Relaxed surfaces of Au3Cu5Te (Cmcm)

Miller indices refer to the conventional cell with roughly a = 3.7 Å, b = 39.6 Å, c = 4.0 Å. A slab's termination, or an adsorbate's site, needn't be the most stable one. Unless it was free, the lattice is the bulk crystal's, which may come from another functional.

A (010) slab (6 Au, 10 Cu and 2 Te atoms), relaxed in r2SCAN:
18
Lattice="3.5731 0 0 0 3.9867 0 0 0 31.7219" pbc="T T F"
Te 0 2.99 7.131
Cu 0 0.997 8.809
Cu 1.787 2.99 8.988
Au 1.787 0.997 10.791
Cu 0 2.99 10.763
Cu 0 0.997 12.828
Au 1.787 2.99 12.821
Cu 0 2.99 14.829
Au 1.787 0.997 14.856
Cu 0 0.997 16.892
Au 1.787 2.99 16.865
Au 1.787 0.997 18.901
Cu 0 2.99 18.893
Au 1.787 2.99 20.931
Cu 0 0.997 20.959
Cu 1.787 0.997 22.734
Cu 0 2.99 22.912
Te 0 0.997 24.591
